Relaxed structures: P63/mmc Os(10-11) on Pmn21 AgCd2GaS4(010)

4 cells of Os(10-11) on 1 of AgCd2GaS4(010), with [01-1-1] along [001]; the film is strained by +5.0% and −4.6% in the plane and −0.1% along its normal. The learned potential PET-MAD placed the film on the substrate, for up to three pairs of terminations. DFT then relaxed up to 6 Å on each side of the interface, with the rest of the substrate held and the rest of the film rigid, and the same atoms of each slab alone.

The interface (Ag8Cd16Ga8Os48S32), relaxed in r2SCAN+rVV10:
112
Lattice="6.6091 0 0 0 8.1352 0 0 0 51.2" pbc="T T F"
S 6.037 2.192 6.68
S 6.035 5.959 6.691
Cd 3.757 2.042 7.455
Cd 3.752 6.091 7.463
S 2.34 4.066 7.733
Ga 0.026 4.073 7.759
Ag 6.53 0.011 7.885
S 2.523 0.002 8.194
S 5.902 4.068 9.982
Ag 3.346 4.065 10.094
Ga 3.315 0 10.332
S 5.591 0 10.315
S 2.567 1.896 11.312
Cd 0.03 2.056 11.319
Cd 0.03 6.079 11.319
S 2.567 6.239 11.312
Cd 3.335 2.011 13.735
S 5.872 2.171 13.742
S 5.872 5.964 13.742
Cd 3.335 6.124 13.735
Ga 0.011 4.068 14.764
S 2.287 4.068 14.752
Ag 0.008 0 14.866
S 2.542 0 15.05
S 5.847 4.068 16.907
Ag 3.312 4.068 17.09
Ga 3.316 0 17.192
S 5.591 0 17.204
S 2.567 1.896 18.214
Cd 0.03 2.056 18.222
Cd 0.03 6.079 18.222
S 2.567 6.239 18.214
Cd 3.335 2.011 20.637
S 5.872 2.171 20.645
S 5.872 5.964 20.645
Cd 3.335 6.124 20.637
Ga 0.011 4.068 21.666
S 2.287 4.068 21.654
Ag 0.008 0 21.768
S 2.542 0 21.952
S 5.847 4.068 23.809
Ag 3.312 4.068 23.993
Ga 3.316 0 24.094
S 5.591 0 24.107
S 2.567 1.896 25.116
Cd 0.03 2.056 25.124
Cd 0.03 6.079 25.124
S 2.567 6.239 25.116
S 5.825 2.041 27.504
S 5.827 6.029 27.49
Cd 3.259 2.003 27.582
Cd 3.274 6.139 27.586
Ga 6.515 4.036 28.349
S 2.167 4.075 28.616
Ag 6.575 8.097 28.919
S 2.522 0.002 28.997
S 5.332 4.073 30.257
Ag 2.842 4.091 31.13
Ga 3.269 0.15 31.191
S 5.508 7.903 31.273
Cd 5.796 2.269 31.885
S 1.947 1.901 32.02
Cd 6.269 5.426 32.092
S 2.629 6.321 32.364
Os 0.798 1.25 34.02
Os 2.481 3.276 33.975
Os 4.06 5.333 33.988
Os 5.722 7.44 33.969
Os 6.312 3.705 34.318
Os 1.373 5.742 34.271
Os 3.035 7.785 34.309
Os 4.681 1.691 34.354
Os 2.56 1.591 35.98
Os 4.198 3.642 36.001
Os 5.867 5.678 35.958
Os 0.908 7.686 35.971
Os 6.412 1.993 36.335
Os 1.461 4.022 36.298
Os 3.114 6.06 36.312
Os 4.759 8.091 36.319
Os 4.375 1.88 38.088
Os 6.017 3.928 38.087
Os 1.069 5.949 38.081
Os 2.72 7.98 38.086
Os 6.571 0.244 38.414
Os 1.617 2.277 38.412
Os 3.268 4.307 38.412
Os 4.925 6.345 38.408
Os 4.491 0.153 40.133
Os 6.144 2.186 40.133
Os 1.187 4.22 40.133
Os 2.839 6.254 40.133
Os 1.751 0.549 40.468
Os 3.403 2.583 40.468
Os 5.055 4.617 40.468
Os 0.098 6.651 40.468
Os 6.284 0.448 42.25
Os 1.327 2.482 42.25
Os 2.979 4.516 42.25
Os 4.632 6.549 42.25
Os 3.564 0.839 42.549
Os 5.216 2.872 42.549
Os 0.259 4.906 42.549
Os 1.911 6.94 42.549
Os 1.409 0.767 44.243
Os 3.061 2.8 44.243
Os 4.713 4.834 44.243
Os 6.366 6.868 44.243
Os 5.346 1.161 44.517
Os 0.389 3.195 44.517
Os 2.041 5.229 44.517
Os 3.693 7.263 44.517

The strained slab of P63/mmc Os(10-11) alone (Os48), relaxed in r2SCAN+rVV10:
48
Lattice="6.6091 0 0 0 8.1352 0 0 0 24" pbc="T T F"
Os 0.752 1.287 6.767
Os 2.405 3.32 6.767
Os 4.057 5.355 6.767
Os 5.709 7.388 6.767
Os 4.701 1.678 7.035
Os 6.353 3.712 7.034
Os 1.397 5.745 7.035
Os 3.049 7.779 7.034
Os 2.558 1.583 8.718
Os 4.21 3.617 8.718
Os 5.863 5.651 8.717
Os 0.906 7.685 8.718
Os 6.436 1.981 9.029
Os 1.479 4.014 9.029
Os 3.131 6.048 9.029
Os 4.784 8.082 9.029
Os 4.367 1.884 10.816
Os 6.019 3.918 10.816
Os 1.062 5.952 10.816
Os 2.715 7.985 10.816
Os 6.574 0.248 11.147
Os 1.617 2.281 11.147
Os 3.269 4.315 11.147
Os 4.921 6.349 11.147
Os 4.491 0.153 12.862
Os 6.143 2.187 12.862
Os 1.186 4.221 12.862
Os 2.838 6.255 12.862
Os 1.75 0.55 13.198
Os 3.402 2.583 13.198
Os 5.054 4.617 13.198
Os 0.098 6.651 13.198
Os 6.283 0.449 14.98
Os 1.327 2.482 14.98
Os 2.979 4.516 14.98
Os 4.631 6.55 14.98
Os 3.563 0.839 15.279
Os 5.215 2.873 15.279
Os 0.258 4.907 15.279
Os 1.911 6.941 15.279
Os 1.408 0.767 16.974
Os 3.061 2.801 16.974
Os 4.713 4.835 16.974
Os 6.365 6.869 16.974
Os 5.345 1.162 17.247
Os 0.388 3.196 17.247
Os 2.041 5.23 17.247
Os 3.693 7.264 17.247
